Relaxed crystal structures

Mg2Co5SiB2 (P4/mbm), relaxed in r2SCAN:
{"group": "P4/mbm", "cell": {"a": 8.645, "c": 2.72}, "sites": [["Mg", "4g", 0.1755, 0.6755, 0], ["Co", "2c", 0, 0.5, 0.5], ["Co", "8j", 0.0689, 0.2133, 0.5], ["Si", "2a", 0, 0, 0], ["B", "4g", 0.3768, 0.8768, 0]]}

Co4Si3B (R3), relaxed in r2SCAN:
{"group": "R3", "cell": {"a": 6.154, "c": 7.301}, "sites": [["Co", "3a", 0, 0, 0.13], ["Co", "9b", 0.3575, 0.4376, 0.2943], ["B", "3a", 0, 0, 0.8362], ["Si", "9b", 0.2888, 0.894, 0.0502]]}

Co4Si2BP (P1), relaxed in r2SCAN:
{"group": "P1", "cell": {"a": 4.27, "b": 4.284, "c": 4.317, "alpha": 92.23, "beta": 89.7, "gamma": 89.51}, "sites": [["Co", "1a", 0.143, 0.143, 0.143], ["Co", "1a", 0.6355, 0.3897, 0.8781], ["Co", "1a", 0.8656, 0.6645, 0.3598], ["Co", "1a", 0.3654, 0.8654, 0.6451], ["P", "1a", 0.8398, 0.8546, 0.8507], ["B", "1a", 0.3377, 0.6575, 0.203], ["Si", "1a", 0.1589, 0.3616, 0.6623], ["Si", "1a", 0.6455, 0.1803, 0.3479]]}

Co2SiP (P21/m), relaxed in r2SCAN:
{"group": "P2_1/m", "cell": {"a": 5, "b": 3.222, "c": 5.639, "beta": 90.22}, "sites": [["Co", "2e", 0.0043, 0.25, 0.1904], ["Co", "2e", 0.5, 0.25, 0.2887], ["Si", "2e", 0.1814, 0.25, 0.5739], ["P", "2e", 0.6938, 0.25, 0.9194]]}

Co16Si7BP8 (P1), relaxed in r2SCAN:
{"group": "P1", "cell": {"a": 6.357, "b": 5.605, "c": 9.973, "alpha": 89.81, "beta": 90.06, "gamma": 90.07}, "sites": [["Co", "1a", 0.1089, 0.2014, 0.2483], ["Co", "1a", 0.8862, 0.6958, 0.003], ["Co", "1a", 0.8849, 0.7965, 0.2503], ["Co", "1a", 0.0972, 0.2955, 0.4995], ["Co", "1a", 0.0955, 0.196, 0.7506], ["Co", "1a", 0.8847, 0.6977, 0.5009], ["Co", "1a", 0.8833, 0.7923, 0.754], ["Co", "1a", 0.1294, 0.2856, 1.0022], ["Co", "1a", 0.3477, 0.6943, 0.0028], ["Co", "1a", 0.6226, 0.197, 0.2477], ["Co", "1a", 0.6369, 0.2984, 0.4999], ["Co", "1a", 0.35, 0.8151, 0.2465], ["Co", "1a", 0.3469, 0.6968, 0.5017], ["Co", "1a", 0.6371, 0.1918, 0.7516], ["Co", "1a", 0.6028, 0.2859, 1.0037], ["Co", "1a", 0.3492, 0.7975, 0.7518], ["B", "1a", 0.375, 0.0585, 0.0922], ["Si", "1a", 0.6104, 0.5852, 0.1563], ["Si", "1a", 0.6115, 0.9101, 0.4051], ["Si", "1a", 0.3713, 0.4172, 0.3445], ["Si", "1a", 0.3712, 0.0858, 0.595], ["Si", "1a", 0.614, 0.5833, 0.6575], ["Si", "1a", 0.6078, 0.91, 0.9138], ["Si", "1a", 0.3707, 0.4118, 0.8398], ["P", "1a", 0.1268, 0.563, 0.1589], ["P", "1a", 0.8624, 0.0732, 0.092], ["P", "1a", 0.8609, 0.4255, 0.3396], ["P", "1a", 0.1227, 0.9327, 0.4062], ["P", "1a", 0.1192, 0.5621, 0.6595], ["P", "1a", 0.8612, 0.06, 0.5942], ["P", "1a", 0.86, 0.4239, 0.8522], ["P", "1a", 0.1267, 0.9313, 0.9119]]}

CoIrSi2 (P21/m), relaxed in r2SCAN:
{"group": "P2_1/m", "cell": {"a": 5.4, "b": 3.034, "c": 6.224, "beta": 89}, "sites": [["Co", "2e", 0.0029, 0.25, 0.2032], ["Ir", "2e", 0.5013, 0.25, 0.2946], ["Si", "2e", 0.1703, 0.25, 0.5633], ["Si", "2e", 0.7035, 0.25, 0.9439]]}

Co3IrSi2P2 (P21), relaxed in r2SCAN:
{"group": "P2_1", "cell": {"a": 6.625, "b": 5.7, "c": 5.12, "beta": 90.06}, "sites": [["Co", "2a", 0.1004, 0.201, 0.2454], ["Co", "2a", 0.8934, 0.794, 0.2513], ["Ir", "2a", 0.3588, 0.6929, 0.748], ["Co", "2a", 0.6474, 0.298, 0.753], ["Si", "2a", 0.375, 0.0935, 0.9365], ["Si", "2a", 0.6317, 0.9032, 0.5732], ["P", "2a", 0.1248, 0.5617, 0.0748], ["P", "2a", 0.8771, 0.437, 0.447]]}

Co2SiP (C2/m), relaxed in r2SCAN:
{"group": "C2/m", "cell": {"a": 11.4, "b": 3.433, "c": 4.79, "beta": 99.22}, "sites": [["Co", "2a", 0, 0, 0], ["Co", "2c", 0, 0, 0.5], ["Co", "4i", 0.1916, 0, 0.3196], ["Si", "4i", 0.1901, 0, 0.823], ["P", "4i", 0.5669, 0, 0.2775]]}
